Relaxed structures: Ti2AlN on InGaAs2(001)

The contact is strained to fit the semiconductor's face, in one or more orientations, and the learned potential PET-MAD chose the terminations. DFT then relaxed each cell, with the semiconductor's middle held.

A periodic cell with two interfaces (Al28As54Ga25In25N42Ti86), relaxed in r2SCAN:
260
Lattice="4.1541 4.1541 0 -12.4624 12.4624 0 1.251 -0.6033 43.5438" pbc="T T T"
As -2.077 4.154 0
As 2.077 4.154 0
As -6.231 8.308 0
As -2.077 8.308 0
As -10.385 12.462 0
As -6.231 12.462 0
In 2.077 2.077 1.597
In -2.077 6.231 1.597
In 2.077 6.231 1.597
In -6.231 10.385 1.597
In -2.077 10.385 1.597
In -6.231 14.54 1.597
As 0 2.077 3.195
As -4.154 6.231 3.195
As 0 6.231 3.195
As -8.308 10.385 3.195
As -4.154 10.385 3.195
As -8.308 14.539 3.195
Ga 0 4.154 4.557
Ga 4.154 4.154 4.557
Ga -4.154 8.308 4.557
Ga 0 8.308 4.557
Ga -8.308 12.462 4.557
Ga -4.154 12.462 4.557
As -2.072 4.156 5.911
As 2.067 4.26 5.947
As -2.091 8.299 5.852
As -6.229 8.42 5.871
As -6.252 12.497 5.936
As -10.357 12.661 5.934
In -2.034 10.437 7.303
In -6.286 14.687 7.395
In -1.856 6.26 7.478
In -6.262 10.426 7.57
In 1.92 2.3 7.704
In 2.048 6.332 7.682
As -4.125 5.912 8.782
As -4.048 10.458 8.999
As -8.428 10.16 9.059
As -8.226 14.749 9.131
As -0.068 1.461 9.16
As -0.006 5.628 9.153
Ga -3.97 8.158 9.617
Ga -8.181 12.437 9.823
Ti -4.515 5.996 11.299
Ga -0.281 2.387 11.377
Ga -0.146 6.648 11.351
Ga -3.852 10.821 11.437
As -2.204 8.252 11.49
Ga -8.649 9.685 11.487
Ga -7.98 15.527 11.507
As -2.469 4.53 11.626
As -5.757 8.321 11.624
As -6.426 11.894 11.605
As 1.637 4.246 11.688
As -9.623 12.891 11.759
Ti -2.181 6.432 13.551
Ti -7.49 8.236 13.641
Ti -0.087 8.506 13.633
Ti -5.441 10.284 13.561
Ti -8.117 11.259 13.627
Ti 1.104 2.615 13.695
Ti -1.535 3.444 13.699
Ti 3.177 4.67 13.696
Ti 0.534 5.536 13.723
Ti -4.804 7.296 13.748
Ti -2.734 9.451 13.669
Ti -10.821 12.085 13.741
Ti -6.03 13.327 13.674
Ti -8.712 14.196 13.752
N -1.087 5.135 14.831
N -6.429 6.941 14.848
N 1.002 7.214 14.847
N -1.682 8.108 14.832
N -4.346 9.014 14.809
N -7.025 9.903 14.794
N -4.951 11.986 14.799
N -0.477 2.171 14.919
N 1.599 4.253 14.931
N -3.733 6.007 14.871
N -9.688 10.817 14.86
N -7.618 12.888 14.85
N -10.293 13.752 14.909
N -8.23 15.843 14.942
Ti -2.668 4.732 16.027
Ti -5.35 5.617 16.029
Ti -0.614 6.815 16.013
Ti -3.258 7.71 16.027
Ti -5.938 8.608 16.009
Ti -8.599 9.49 16.006
Ti -3.881 10.675 16.006
Ti -6.529 11.551 15.986
Ti 0.581 0.886 16.076
Ti 2.656 2.952 16.09
Ti -0.013 3.852 16.068
Ti 2.068 5.933 16.074
Ti -9.193 12.444 16.061
Ti -7.116 14.531 16.062
Al 1.007 2.527 18.322
Al -1.659 3.425 18.315
Al 3.09 4.604 18.321
Al 0.413 5.5 18.305
Al -2.252 6.384 18.291
Al -4.919 7.273 18.285
Al -7.584 8.157 18.283
Al -0.176 8.453 18.289
Al -2.85 9.348 18.286
Al -5.507 10.241 18.279
Al -8.174 11.108 18.292
Al -10.845 12.012 18.316
Al -6.095 13.179 18.293
Al -8.769 14.088 18.316
Ti 0.59 0.886 20.565
Ti 2.666 2.961 20.564
Ti -0.007 3.858 20.564
Ti -2.683 4.747 20.562
Ti 2.069 5.935 20.562
Ti -0.603 6.823 20.563
Ti -3.273 7.711 20.556
Ti -5.939 8.598 20.558
Ti -8.608 9.482 20.557
Ti -1.195 9.786 20.557
Ti -3.864 10.675 20.557
Ti -6.531 11.559 20.559
Ti -9.198 12.45 20.56
Ti -7.121 14.529 20.563
N 2.183 1.295 21.745
N -0.492 2.191 21.744
N 4.26 3.373 21.744
N 1.585 4.268 21.746
N -1.089 5.16 21.744
N -3.759 6.048 21.746
N -6.426 6.934 21.743
N 0.988 7.237 21.746
N -1.681 8.124 21.744
N -4.349 9.011 21.745
N -7.016 9.895 21.744
N -9.684 10.788 21.745
N -4.938 11.973 21.743
N -7.607 12.865 21.744
Ti 1.1 2.603 22.928
Ti -1.573 3.496 22.926
Ti 3.178 4.679 22.924
Ti 0.504 5.571 22.929
Ti -2.167 6.462 22.932
Ti -4.835 7.347 22.933
Ti -7.503 8.233 22.933
Ti -0.09 8.538 22.933
Ti -2.757 9.425 22.93
Ti -5.425 10.311 22.934
Ti -8.091 11.2 22.925
Ti -10.765 12.092 22.926
Ti -6.014 13.276 22.927
Ti -8.688 14.17 22.922
Al 0.67 0.97 25.17
Al 2.753 3.047 25.175
Al 0.071 3.946 25.184
Al -2.601 4.819 25.199
Al -5.267 5.703 25.209
Al 2.147 6.013 25.185
Al -0.518 6.902 25.201
Al -3.191 7.787 25.211
Al -5.858 8.668 25.204
Al -8.519 9.567 25.193
Al -3.774 10.742 25.206
Al -6.436 11.645 25.196
Al -9.108 12.53 25.176
Al -7.029 14.599 25.173
Ti 1.091 2.615 27.414
Ti 3.17 4.69 27.429
Ti -10.766 12.097 27.395
Ti -8.658 14.183 27.421
Ti -1.579 3.48 27.458
Ti 0.512 5.565 27.467
Ti -2.171 6.451 27.475
Ti -4.838 7.334 27.484
Ti -7.511 8.238 27.469
Ti -0.09 8.521 27.476
Ti -2.748 9.411 27.499
Ti -5.437 10.311 27.466
Ti -8.085 11.212 27.46
Ti -6.016 13.29 27.462
N 2.191 1.315 28.52
N -0.484 2.185 28.632
N 4.28 3.376 28.579
N 1.604 4.263 28.634
N -1.083 5.123 28.642
N -7.033 9.906 28.632
N -9.688 10.812 28.606
N -4.969 11.985 28.631
N -3.764 6.048 28.657
N -6.426 6.926 28.678
N 0.998 7.207 28.663
N -1.678 8.107 28.658
N -4.349 9.004 28.667
N -7.59 12.897 28.658
Ti 0.632 0.881 29.72
Ti 2.694 2.941 29.734
Ti -9.218 12.527 29.736
Ti 0.001 3.833 29.811
Ti -2.685 4.727 29.79
Ti -0.62 6.775 29.798
Ti -5.936 8.588 29.804
Ti -3.905 10.705 29.786
Ti 2.105 5.907 29.876
Ti -3.241 7.687 29.932
Ti -8.626 9.478 29.878
Ti -1.163 9.771 29.921
Ti -6.559 11.546 29.869
Ti -7.083 14.623 29.878
As 3.581 4.155 31.753
As -9.043 11.353 31.819
As -1.632 3.564 31.898
As -4.969 7.353 31.916
As -4.954 12.002 31.906
As -1.112 7.875 32.018
In 2.112 1.593 32.121
In 0.449 5.4 32.215
Ti -2.82 5.938 32.226
In -3.338 9.655 32.26
In -6.65 9.812 32.256
In -0.908 1.627 33.854
In -5.223 13.841 33.923
In -4.934 5.499 34.177
As 1.495 1.517 34.768
As -7.591 13.935 34.794
As -2.46 5.634 34.881
As 0.896 5.625 34.885
As -3.211 9.745 34.945
As -6.962 9.811 34.91
Ga 1.275 3.551 36.221
Ga -7.133 11.981 36.246
Ga -7.085 15.929 36.178
Ga -2.899 3.582 36.259
Ga -2.919 7.626 36.299
Ga -7.104 7.733 36.259
As -0.811 3.516 37.608
As 3.331 3.585 37.603
As -5.017 7.685 37.623
As -0.824 7.725 37.636
As -9.191 11.846 37.615
As -5.027 11.873 37.613
In -0.826 1.474 39.221
In -4.98 5.628 39.221
In -0.826 5.628 39.221
In -9.134 9.782 39.221
In -4.98 9.782 39.221
In -9.134 13.936 39.221
As 1.251 1.474 40.818
As -2.903 5.628 40.818
As 1.251 5.628 40.818
As -7.057 9.782 40.818
As -2.903 9.782 40.818
As -7.057 13.936 40.818
Ga -2.903 3.551 42.181
Ga 1.251 3.551 42.181
Ga -7.057 7.705 42.181
Ga -2.903 7.705 42.181
Ga -11.211 11.859 42.181
Ga -7.057 11.859 42.181

A periodic cell with two interfaces (Al36As38Ga20In18N48Ti99), relaxed in r2SCAN:
259
Lattice="4.1541 4.1541 0 -12.4624 8.3083 0 6.8941 -2.2881 47.7694" pbc="T T T"
As -6.231 4.154 0
As -2.077 4.154 0
As 2.077 4.154 0
As -10.385 8.308 0
As -6.231 8.308 0
In -2.077 2.077 1.597
In 2.077 2.077 1.597
In -6.231 6.231 1.597
In -2.077 6.231 1.597
In -6.231 10.385 1.597
As 0 2.077 3.195
As -8.308 6.231 3.195
As -4.154 6.231 3.195
As 0 6.231 3.195
As -8.308 10.385 3.195
Ga -4.154 4.154 4.557
Ga 0 4.154 4.557
Ga 4.154 4.154 4.557
Ga -8.308 8.308 4.557
Ga -4.154 8.308 4.557
As -2.093 4.164 5.882
As 2.076 4.158 5.879
As -10.366 8.209 5.879
As -6.224 8.215 5.907
As -2.107 8.232 6.014
In 2.185 2.02 7.358
In -2.3 2.088 7.451
In -6.195 10.272 7.483
In -6.298 6.198 7.623
In -2.179 6.083 7.668
As -0.025 2.181 8.698
As -0.11 6.739 9.1
As -8.397 6.828 9.142
As -8.277 10.139 9.134
As -4.228 6.279 9.358
Ga 4.121 4.177 9.787
Ti -6.278 10.576 10.706
Ti 0.269 2.589 11.143
Ga -4.793 4.554 11.066
Ga -7.791 5.783 11.329
Ga 0.048 5.758 11.268
Ga -3.096 7.292 11.255
As 2.271 4.032 11.417
As 1.865 0.556 11.475
As -1.899 3.916 11.473
As -6.563 8.298 11.538
Ti -3.612 3.563 13.424
Ti 4.014 4.283 13.416
Ti -2.241 8.429 13.374
Ti 1.936 2.195 13.452
Ti 1.227 4.924 13.538
Ti -1.553 5.641 13.462
Ti -4.33 6.354 13.511
Ti -9.819 7.689 13.518
Ti -5.005 9.095 13.469
Ti -7.744 9.776 13.474
Ti -0.842 2.866 13.597
Ti -7.076 7.023 13.571
N -3.157 5.169 14.633
N -1.077 7.253 14.623
N 3.101 1.007 14.676
N 0.341 1.694 14.725
N -2.47 2.399 14.682
N 5.174 3.088 14.654
N 2.411 3.785 14.701
N -0.388 4.485 14.696
N -5.916 5.846 14.692
N -8.679 6.536 14.729
N -3.83 7.94 14.675
N -6.601 8.638 14.733
Ti -4.745 4.678 15.836
Ti -2.665 6.769 15.836
Ti 1.494 0.533 15.857
Ti 3.568 2.62 15.851
Ti 0.796 3.321 15.897
Ti -2.001 4.01 15.882
Ti 2.86 5.39 15.891
Ti 0.087 6.089 15.871
Ti -5.434 7.459 15.892
Ti -8.212 8.163 15.9
Ti -3.361 9.521 15.868
Ti -6.135 10.234 15.893
Al 1.968 2.135 18.145
Al -3.583 3.517 18.148
Al 4.037 4.209 18.143
Al -1.502 5.602 18.145
Al -4.264 6.278 18.14
Al -2.187 8.354 18.139
Al 2.65 -0.634 18.158
Al 4.731 1.445 18.157
Al -0.813 2.832 18.152
Al 1.261 4.911 18.159
Al -7.039 6.971 18.154
Al -4.958 9.056 18.155
Ti 1.479 0.536 20.428
Ti 3.558 2.614 20.428
Ti 0.788 3.303 20.428
Ti -1.982 3.998 20.429
Ti -4.752 4.69 20.425
Ti 2.866 5.382 20.426
Ti 0.093 6.076 20.43
Ti -2.674 6.767 20.424
Ti -5.443 7.458 20.426
Ti -8.211 8.151 20.428
Ti -3.364 9.535 20.429
Ti -6.136 10.229 20.429
N 3.085 1.007 21.621
N 0.316 1.699 21.624
N 5.163 3.084 21.622
N 2.392 3.776 21.623
N -0.377 4.468 21.621
N -3.147 5.16 21.619
N -5.915 5.853 21.624
N 1.7 6.545 21.621
N -1.07 7.238 21.621
N -3.838 7.929 21.622
N -6.607 8.622 21.623
N -4.53 10.699 21.623
Ti 2.613 -0.599 22.816
Ti 4.689 1.477 22.817
Ti 1.92 2.169 22.817
Ti -0.85 2.861 22.815
Ti -3.62 3.554 22.816
Ti 3.997 4.246 22.816
Ti 1.227 4.939 22.815
Ti -1.543 5.631 22.816
Ti -4.31 6.323 22.815
Ti -7.08 7.015 22.816
Ti -2.234 8.399 22.816
Ti -5.003 9.092 22.815
Al 4.21 -0.121 25.094
Al 1.44 0.572 25.095
Al 6.288 1.956 25.093
Al 3.518 2.649 25.095
Al 0.747 3.341 25.094
Al -2.022 4.033 25.094
Al -4.79 4.725 25.095
Al 2.825 5.418 25.094
Al 0.055 6.11 25.094
Al -2.714 6.802 25.095
Al -5.482 7.494 25.094
Al -3.405 9.571 25.094
Ti 4.688 1.475 27.372
Ti 1.918 2.169 27.373
Ti -0.852 2.86 27.372
Ti 6.765 3.552 27.372
Ti 3.995 4.245 27.373
Ti 1.226 4.937 27.373
Ti -1.543 5.628 27.373
Ti -4.312 6.32 27.373
Ti -7.082 7.013 27.372
Ti 0.534 7.705 27.373
Ti -2.235 8.398 27.372
Ti -5.005 9.09 27.371
N 3.083 1.004 28.566
N 0.312 1.697 28.567
N 5.16 3.081 28.566
N 2.389 3.774 28.569
N -0.379 4.465 28.568
N -3.148 5.156 28.567
N -5.917 5.848 28.567
N 1.697 6.542 28.568
N -1.071 7.233 28.567
N -3.84 7.925 28.566
N -6.609 8.619 28.566
N -4.533 10.695 28.566
Ti 4.247 -0.161 29.762
Ti 1.476 0.533 29.76
Ti 6.324 1.916 29.762
Ti 3.554 2.609 29.759
Ti 0.784 3.302 29.764
Ti -1.983 3.992 29.764
Ti -4.753 4.683 29.763
Ti 2.861 5.38 29.764
Ti 0.092 6.069 29.764
Ti -2.676 6.761 29.763
Ti -5.445 7.454 29.761
Ti -3.369 9.53 29.76
Al 4.724 1.437 32.037
Al 1.952 2.132 32.04
Al 6.802 3.52 32.038
Al 4.035 4.21 32.04
Al 1.264 4.898 32.05
Al -1.503 5.586 32.049
Al -4.273 6.277 32.043
Al -7.046 6.975 32.036
Al 0.574 7.66 32.05
Al -2.191 8.349 32.041
Al -4.966 9.05 32.036
Al -0.812 2.825 32.05
Ti 4.249 -0.159 34.315
Ti 6.324 1.922 34.306
Ti 3.554 2.612 34.309
Ti 0.786 3.305 34.338
Ti 5.632 4.699 34.324
Ti 2.863 5.384 34.33
Ti 0.086 6.064 34.341
Ti -2.676 6.737 34.329
Ti -5.448 7.451 34.313
Ti -0.588 8.833 34.327
Ti -3.364 9.533 34.304
Ti -1.991 3.99 34.351
N 5.845 0.315 35.51
N 3.072 1.006 35.51
N 0.313 1.711 35.531
N 7.95 2.382 35.496
N 5.167 3.089 35.495
N 2.39 3.782 35.511
N -0.386 4.462 35.539
N -3.14 5.146 35.534
N -5.895 5.856 35.51
N 1.686 6.54 35.526
N -1.079 7.221 35.511
N -3.855 7.903 35.489
Ti -2.269 8.405 36.626
Ti 5.405 -1.312 36.734
Ti 7.479 0.781 36.683
Ti 4.678 1.496 36.657
Ti 1.911 2.196 36.734
Ti -0.885 2.87 36.712
Ti 6.782 3.519 36.672
Ti 4.001 4.254 36.693
Ti 1.247 4.935 36.718
Ti 0.495 7.705 36.749
Ti -1.533 5.634 36.803
Ti -4.311 6.337 36.763
Ga 6.263 1.892 38.827
As -5.283 7.513 38.839
As -1.348 7.925 38.843
As -2.498 4.144 38.861
As 2.866 4.112 39.03
In 5.594 4.631 39.009
In 4.27 -0.041 39.088
In 0.247 3.728 39.075
Ti -3.412 9.543 39.091
Ga -1.442 5.981 40.32
Ga 2.707 6.162 40.444
Ga 2.768 2.051 40.684
Ga -5.459 5.857 40.741
As 8.901 1.845 41.748
As 4.984 1.888 41.704
As 0.61 6.011 41.777
As 0.605 1.895 41.932
As -3.365 6.013 41.883
In 4.817 -0.211 43.447
In 0.663 3.943 43.447
In 4.817 3.943 43.447
In -3.491 8.097 43.447
In 0.663 8.097 43.447
As 6.894 -0.211 45.044
As -1.414 3.943 45.044
As 2.74 3.943 45.044
As 6.894 3.943 45.044
As -1.414 8.097 45.044
Ga 2.74 1.866 46.407
Ga 6.894 1.866 46.407
Ga -5.568 6.02 46.407
Ga -1.414 6.02 46.407
Ga 2.74 6.02 46.407
